Relaxed structures from a DFT study of a C dangling bond (backed by three Si) near the interface of SiO2 on the polar faces of 4H-SiC (model 2)

They can include metastable forms and reference structures, such as a clean host or a free molecule. Learned potentials proposed many of the starting structures, and made any amorphous part.

A periodic cell (C182H15O124Si238, charge +1), relaxed in HSE06:
559
Lattice="10.6704 11.089 0 -11.524 11.089 0 -0.5752 0.4311 25.8088" pbc="T T T"
C -2.282 4.262 0.741
C 2.784 5.803 0.733
C -4.028 10.176 0.671
C 7.069 10.179 0.67
C -6.98 10.984 0.69
C 4.122 10.997 0.675
C -9.941 11.713 0.69
C 1.157 11.715 0.689
C -1.845 12.409 0.668
C 9.252 12.412 0.673
C -7.84 13.96 0.714
C 3.259 13.965 0.711
C -2.707 15.35 0.745
C -5.702 16.158 0.702
C 5.391 16.164 0.703
C 2.363 16.895 0.73
C 0.696 3.565 0.814
C -0.189 6.51 0.783
C -3.143 7.255 0.779
C -6.138 7.998 0.766
C 1.944 8.739 0.778
C -1.004 9.476 0.784
C -4.839 13.152 0.777
C 6.257 13.158 0.777
C 0.273 14.654 0.817
C -0.614 17.598 0.784
C -3.567 18.338 0.779
C 1.531 19.829 0.785
C -1.426 20.565 0.786
C 4.947 8.002 1.109
Si -7.418 9.231 1.321
Si 3.621 9.286 1.322
Si 0.69 10.001 1.349
Si -2.298 10.7 1.304
Si 8.813 10.705 1.304
Si -8.261 12.222 1.347
Si 2.831 12.241 1.343
Si -6.124 14.392 1.328
Si 4.972 14.411 1.329
Si 0.281 1.826 1.355
Si 2.393 4.064 1.39
Si -0.597 4.781 1.411
Si -3.555 5.527 1.351
Si 4.486 6.217 1.373
Si 1.512 7.023 1.393
Si -1.451 7.758 1.385
Si -4.438 8.465 1.375
Si 6.728 8.485 1.4
Si -10.389 9.993 1.351
Si -5.274 11.438 1.358
Si 5.828 11.451 1.356
Si -0.149 12.919 1.354
Si -3.13 13.63 1.355
Si 7.967 13.636 1.355
Si 1.972 15.17 1.389
Si -1.017 15.871 1.414
Si -3.974 16.607 1.356
Si 4.082 17.381 1.354
Si 1.099 18.117 1.392
Si -1.86 18.847 1.388
C 0.271 1.832 3.245
C -3.572 5.526 3.245
C 3.686 9.246 3.243
C -7.416 9.251 3.226
C 0.695 9.99 3.241
C -2.311 10.708 3.213
C 8.788 10.708 3.212
C -5.279 11.441 3.244
C 5.821 11.444 3.241
C -8.261 12.203 3.238
C 2.838 12.203 3.234
C -0.156 12.92 3.245
C -3.136 13.652 3.245
C 7.962 13.655 3.244
C -6.127 14.417 3.225
C 4.969 14.42 3.226
C -3.995 16.612 3.247
C 4.099 17.364 3.246
C 0.269 21.079 3.244
C 2.402 4.062 3.267
C -0.589 4.792 3.284
C 4.529 6.275 3.272
C 1.539 7.019 3.27
C -1.442 7.755 3.268
C -4.429 8.488 3.259
C 6.671 8.485 3.289
C 1.977 15.153 3.268
C -1.013 15.882 3.286
C 1.117 18.109 3.271
C -1.865 18.842 3.269
Si 0.691 3.557 3.892
Si -2.299 4.293 3.883
Si 2.806 5.78 3.894
Si -0.17 6.522 3.895
Si -3.15 7.255 3.878
Si -6.143 8.006 3.863
Si 4.958 8.003 3.887
Si 1.954 8.749 3.871
Si -1.019 9.487 3.862
Si -4.003 10.212 3.87
Si 7.102 10.231 3.876
Si -6.988 10.962 3.868
Si 4.116 10.983 3.869
Si -9.969 11.701 3.879
Si 1.126 11.704 3.878
Si -1.864 12.422 3.867
Si 9.235 12.428 3.867
Si -4.848 13.17 3.862
Si 6.248 13.184 3.861
Si -7.833 13.921 3.879
Si 3.265 13.93 3.877
Si 0.271 14.647 3.891
Si -2.717 15.373 3.885
Si -5.694 16.118 3.877
Si 5.387 16.137 3.869
Si 2.4 16.876 3.888
Si -0.581 17.611 3.896
Si -3.556 18.33 3.888
Si 1.548 19.845 3.869
Si -1.437 20.576 3.864
C -6.144 8 5.745
C -1.009 9.487 5.745
C -3.998 10.223 5.748
C 7.099 10.222 5.75
C 4.106 10.963 5.749
C -1.859 12.433 5.749
C 9.238 12.434 5.749
C -4.857 13.181 5.746
C 6.24 13.182 5.745
C -1.435 20.576 5.747
C 0.697 3.562 5.774
C -2.296 4.293 5.763
C 2.827 5.78 5.766
C -0.153 6.521 5.768
C -3.145 7.252 5.755
C 4.954 7.999 5.755
C 1.975 8.75 5.75
C -6.992 10.966 5.751
C -9.972 11.704 5.764
C 1.126 11.704 5.762
C -7.837 13.918 5.765
C 3.26 13.918 5.763
C 0.271 14.651 5.774
C -2.722 15.381 5.763
C -5.712 16.129 5.755
C 5.386 16.129 5.753
C 2.399 16.869 5.765
C -0.579 17.61 5.77
C -3.57 18.341 5.76
C 1.546 19.839 5.752
Si -0.156 0.118 6.395
Si 1.98 2.334 6.407
Si -1.012 3.068 6.402
Si 4.108 4.551 6.405
Si 1.119 5.287 6.411
Si -1.859 6.016 6.385
Si -4.859 6.764 6.374
Si 6.241 6.761 6.38
Si 3.239 7.506 6.383
Si 0.262 8.25 6.391
Si -2.715 8.987 6.368
Si 8.388 8.987 6.371
Si -5.713 9.727 6.368
Si 5.386 9.73 6.373
Si -8.695 10.469 6.395
Si 2.4 10.472 6.395
Si -0.585 11.206 6.394
Si -3.569 11.955 6.372
Si 7.529 11.961 6.373
Si -6.557 12.685 6.396
Si 4.54 12.691 6.395
Si 1.553 13.425 6.406
Si -1.436 14.154 6.402
Si -4.427 14.897 6.4
Si 6.666 14.904 6.398
Si 3.682 15.645 6.402
Si 0.699 16.377 6.41
Si -2.278 17.102 6.387
Si 2.815 18.596 6.378
Si -0.158 19.339 6.391
C -2.713 8.986 8.244
C -5.714 9.724 8.247
C 5.384 9.725 8.248
C -3.567 11.972 8.25
C 7.531 11.972 8.25
C -3.14 20.075 8.245
C -1.008 3.07 8.296
C -4.004 3.818 8.294
C 1.126 5.287 8.304
C -1.843 6.007 8.26
C -4.857 6.76 8.255
C 3.227 7.5 8.255
C 0.266 8.248 8.282
C -8.698 10.469 8.287
C 2.4 10.469 8.286
C -11.684 11.206 8.289
C -0.587 11.206 8.288
C -6.556 12.688 8.291
C 4.541 12.687 8.289
C -9.545 13.425 8.3
C 1.552 13.424 8.299
C -1.434 14.159 8.296
C -4.43 14.907 8.295
C -7.418 15.645 8.298
C 3.68 15.645 8.297
C 0.699 16.376 8.304
C -2.269 17.096 8.261
C -5.283 17.848 8.257
C 2.801 18.59 8.253
C -0.161 19.337 8.283
Si -3.124 7.24 8.831
Si -6.166 7.985 8.839
Si 4.932 7.985 8.84
Si -3.994 10.244 8.823
Si 7.105 10.246 8.825
Si -3.548 18.328 8.833
Si -1.438 1.351 8.92
Si 0.697 3.564 8.934
Si -2.291 4.299 8.922
Si -5.287 5.05 8.924
Si 2.826 5.787 8.936
Si -0.153 6.522 8.923
Si -9.124 8.741 8.908
Si 1.971 8.742 8.909
Si -1.017 9.477 8.904
Si -6.983 10.955 8.9
Si 4.114 10.957 8.901
Si -9.98 11.7 8.922
Si 1.116 11.701 8.922
Si -1.866 12.44 8.919
Si -4.847 13.182 8.921
Si 6.25 13.184 8.921
Si -7.837 13.919 8.928
Si 3.26 13.921 8.927
Si 0.271 14.654 8.933
Si -2.717 15.387 8.923
Si -5.713 16.137 8.927
Si 2.4 16.878 8.934
Si -0.578 17.612 8.923
Si -1.441 20.565 8.905
C -3.115 7.231 10.673
C -6.177 7.973 10.686
C 4.921 7.973 10.687
C -3.989 10.252 10.662
C 7.108 10.252 10.663
C -3.541 18.319 10.674
C -1.441 1.348 10.816
C 0.695 3.571 10.824
C -2.297 4.303 10.816
C -5.291 5.046 10.825
C 2.825 5.794 10.839
C -0.151 6.529 10.82
C -9.117 8.746 10.794
C 1.98 8.746 10.793
C -1.015 9.472 10.793
C -6.976 10.952 10.784
C 4.12 10.952 10.783
C -9.985 11.703 10.812
C 1.112 11.703 10.81
C -1.867 12.437 10.815
C -4.841 13.18 10.82
C 6.255 13.18 10.819
C -7.837 13.921 10.816
C 3.26 13.921 10.814
C 0.268 14.659 10.823
C -2.724 15.391 10.817
C -5.718 16.135 10.826
C 2.399 16.884 10.838
C -0.578 17.617 10.821
C -1.442 20.561 10.793
Si -4.429 8.487 11.096
Si 6.669 8.488 11.096
Si -3.578 5.562 11.414
Si -1.462 7.745 11.418
Si -7.391 9.215 11.402
Si 3.705 9.215 11.402
Si -10.399 9.967 11.43
Si 0.697 9.968 11.429
Si -2.314 10.696 11.399
Si 8.784 10.697 11.399
Si -5.254 11.432 11.399
Si 5.843 11.433 11.399
Si -8.264 12.184 11.417
Si 2.832 12.185 11.416
Si -1.019 15.893 11.45
Si -4.004 16.65 11.414
Si -1.888 18.834 11.419
Si 0.258 1.852 11.467
Si -2.709 2.578 11.479
Si 2.403 4.064 11.467
Si -0.593 4.804 11.45
Si -6.563 6.29 11.469
Si 4.534 6.289 11.47
Si 1.553 7.044 11.476
Si -0.169 12.942 11.465
Si -3.135 13.667 11.48
Si -6.128 14.399 11.469
Si 4.969 14.4 11.468
Si 1.977 15.154 11.465
Si 1.127 18.133 11.475
C -4.433 8.478 12.818
C 6.663 8.477 12.818
C -0.606 4.819 13.337
C -3.595 5.598 13.306
C -1.495 7.745 13.347
C -7.343 9.208 13.302
C 3.754 9.208 13.302
C -10.397 9.965 13.322
C 0.701 9.965 13.321
C -2.335 10.661 13.293
C 8.761 10.661 13.292
C -5.225 11.402 13.303
C 5.872 11.401 13.303
C -8.255 12.171 13.295
C 2.842 12.17 13.294
C -1.033 15.908 13.336
C -4.021 16.686 13.307
C -1.922 18.834 13.347
C 0.242 1.864 13.386
C -2.698 2.581 13.417
C 2.408 4.069 13.365
C -6.554 6.302 13.449
C 4.543 6.302 13.448
C 1.551 7.085 13.393
C -0.184 12.952 13.385
C -3.123 13.67 13.417
C -6.12 14.376 13.389
C 4.976 14.377 13.387
C 1.981 15.158 13.362
C 1.124 18.174 13.393
Si -3.324 7.429 13.834
Si -4.054 9.971 13.816
Si 7.042 9.971 13.816
Si -6.934 10.942 13.836
Si 4.162 10.942 13.836
Si -3.751 18.518 13.834
Si -5.894 8.067 13.856
Si 5.202 8.066 13.856
Si -1.027 9.458 13.871
Si -9.981 11.702 13.908
Si 1.117 11.702 13.907
Si 3.244 13.882 13.948
Si -1.454 20.546 13.871
Si 0.677 3.61 13.991
Si -2.323 4.372 13.959
Si -5.26 5.042 13.953
Si 2.796 5.813 14.03
Si -0.183 6.549 13.952
Si -9.047 8.83 14.007
Si 2.049 8.83 14.007
Si -1.876 12.35 13.998
Si 9.219 12.35 13.998
Si -4.822 13.11 13.98
Si 6.273 13.111 13.979
Si -7.852 13.881 13.951
Si 0.25 14.698 13.988
Si -2.749 15.461 13.96
Si -5.687 16.13 13.953
Si 2.37 16.901 14.028
Si -0.609 17.637 13.951
C -4.418 8.503 15.128
C 6.679 8.503 15.128
H -10.008 11.699 15.375
H 1.089 11.697 15.373
O -1.121 9.438 15.502
O -6.835 10.878 15.462
O 4.262 10.877 15.463
O -1.553 20.526 15.502
O 0.682 3.88 15.631
O -2.485 4.535 15.596
O -5.085 5.048 15.586
O -0.058 6.421 15.587
O -8.858 9.218 15.64
O 2.239 9.218 15.64
O -1.798 11.999 15.625
O 9.292 11.999 15.624
O -4.75 12.969 15.608
O 6.338 12.97 15.607
O -7.931 13.749 15.574
O 3.161 13.749 15.571
O 0.255 14.967 15.629
O -2.913 15.624 15.597
O -5.512 16.141 15.586
O -0.485 17.509 15.586
O 2.495 5.761 15.669
O 2.068 16.848 15.667
H -4.4 8.517 16.212
H 6.695 8.515 16.212
Si 1.003 5.372 16.253
Si 0.576 16.458 16.25
Si -3.781 4.831 16.531
Si -7.91 10.254 16.495
Si 3.187 10.254 16.496
Si -1.5 10.635 16.493
Si 9.592 10.635 16.492
Si -4.209 15.922 16.531
Si -7.945 13.103 17.045
Si 3.144 13.106 17.043
O -8.591 11.596 17.139
O 2.506 11.596 17.139
Si -4.926 13.208 17.195
Si 6.162 13.211 17.194
O -2.767 10.226 17.438
O 8.327 10.225 17.439
O -3.571 6.08 17.51
O -0.249 10.809 17.495
O -4.493 14.712 17.535
O 6.612 14.709 17.536
O -3.999 17.168 17.513
O -0.682 21.901 17.491
O -7.049 9.525 17.64
O 4.047 9.525 17.642
O -6.45 12.972 17.617
O 4.637 12.989 17.619
O 0.403 16.568 17.847
O 0.831 5.483 17.85
O 2.347 14.15 17.988
O -8.731 14.151 17.996
O -3.998 12.333 18.146
O 7.076 12.321 18.144
O -5.291 7.721 18.476
O 5.799 7.714 18.478
Si -3.169 11.114 18.743
Si 7.923 11.116 18.741
Si -6.594 8.583 18.847
Si 4.501 8.582 18.849
O 0.758 1.82 18.881
Si -4.181 6.635 18.892
O 0.327 12.899 18.901
Si -4.612 17.719 18.895
Si -0.257 11.443 18.971
Si -11.361 11.457 18.962
O -7.801 7.56 19.085
O 3.291 7.566 19.095
Si -9.579 13.857 19.34
Si 1.514 13.856 19.341
Si 0.561 5.405 19.448
Si 0.133 16.493 19.444
O -1.793 11.541 19.471
O 9.297 11.567 19.458
O -2.978 7.431 19.587
O -3.413 18.517 19.594
O -4.747 5.494 19.924
O -0.967 5.752 19.88
O -0.495 8.334 19.95
O -4.042 10.412 19.893
O 7.064 10.411 19.901
O -5.177 16.577 19.927
O -1.396 16.843 19.872
O -0.933 19.43 19.939
O 1.122 3.996 19.959
O -10.45 10.637 20.019
O 0.664 10.623 20.022
O 0.69 15.084 19.96
O -6.333 9.363 20.245
O 4.768 9.363 20.246
O 3.794 5.263 20.315
O 1.423 6.439 20.337
Si -1.583 7.192 20.322
O 3.368 16.35 20.311
O 0.996 17.529 20.327
Si -2.012 18.282 20.317
Si 2.998 6.66 20.38
O -6.205 11.914 20.392
O 4.9 11.914 20.396
O -8.591 13.206 20.43
O 2.515 13.21 20.422
Si 2.572 17.748 20.372
Si -5.396 10.575 20.753
Si 5.707 10.573 20.755
Si -6.292 15.938 20.92
Si 4.809 15.943 20.917
Si -0.252 20.512 20.942
Si 0.187 9.415 20.952
Si -7.169 12.959 21.138
Si 3.935 12.965 21.132
O -6.304 14.335 21.117
O 4.802 14.338 21.11
O -7.62 7.405 21.718
O 3.482 7.403 21.728
O 0.948 19.951 21.843
O -1.92 7.423 21.899
O 1.381 8.853 21.866
O -2.34 18.505 21.898
O -0.975 9.877 21.987
O -1.414 20.965 21.983
O -5.061 10.614 22.344
O 6.037 10.604 22.349
O -5.718 5.443 22.428
O -6.148 16.531 22.432
O -7.538 12.308 22.583
O 3.561 12.315 22.577
Si -8.412 8.427 22.663
Si 2.701 8.428 22.676
Si -1.765 8.751 22.819
Si -2.189 19.832 22.819
O -7.572 9.731 23.1
O 3.533 9.74 23.103
O -3.108 9.378 23.413
O 7.987 9.359 23.42
Si -4.101 10.632 23.641
Si 6.994 10.61 23.647
Si -8.008 11.19 23.638
Si 3.09 11.199 23.63
O 7.713 12.05 23.814
O -3.373 12.073 23.783
O -9.62 11.076 23.881
O 1.481 11.077 23.889
Si -6.029 15.806 23.859
Si 5.073 15.808 23.858
O -4.087 4.203 23.979
O -4.519 15.298 23.991
O 2.002 18.729 24.05
O -0.426 1.15 24.104
O 2.701 4.944 24.085
O 2.476 7.648 24.079
O -0.891 8.302 24.107
O -0.848 12.251 24.101
O -6.947 14.475 24.067
O 4.152 14.476 24.061
O 2.273 16.036 24.079
O -1.309 19.388 24.104
O -1.757 3.359 24.217
O -2.126 5.996 24.227
O 0.459 6.048 24.248
O -9.639 13.596 24.151
O 1.469 13.595 24.15
O -2.181 14.46 24.219
O -2.569 17.1 24.237
O 0.017 17.11 24.256
Si -1.82 1.791 24.614
Si -10.437 12.257 24.639
Si 0.662 12.264 24.638
Si -2.246 12.889 24.608
Si -2.713 4.575 24.707
Si 1.998 6.24 24.698
Si -8.458 14.563 24.675
Si 2.643 14.572 24.673
Si -3.141 15.671 24.71
Si 1.56 17.325 24.702
Si -0.846 6.831 24.761
Si -1.272 17.917 24.764
O -5.876 5.773 25.075
O 6.238 10.335 25.067
O -4.846 10.381 25.059
O -7.385 11.629 25.072
O 3.721 11.636 25.066
O -6.314 16.868 25.079
H 0.118 4.016 25.528
H -3.737 7.711 25.493
H -6.681 8.417 25.481
H 1.336 9.165 25.494
H -1.553 9.858 25.502
H -5.42 13.533 25.494
H 5.676 13.544 25.494
H -0.307 15.11 25.532
H -4.16 18.805 25.493
H 0.924 20.246 25.501
H -1.969 20.944 25.504
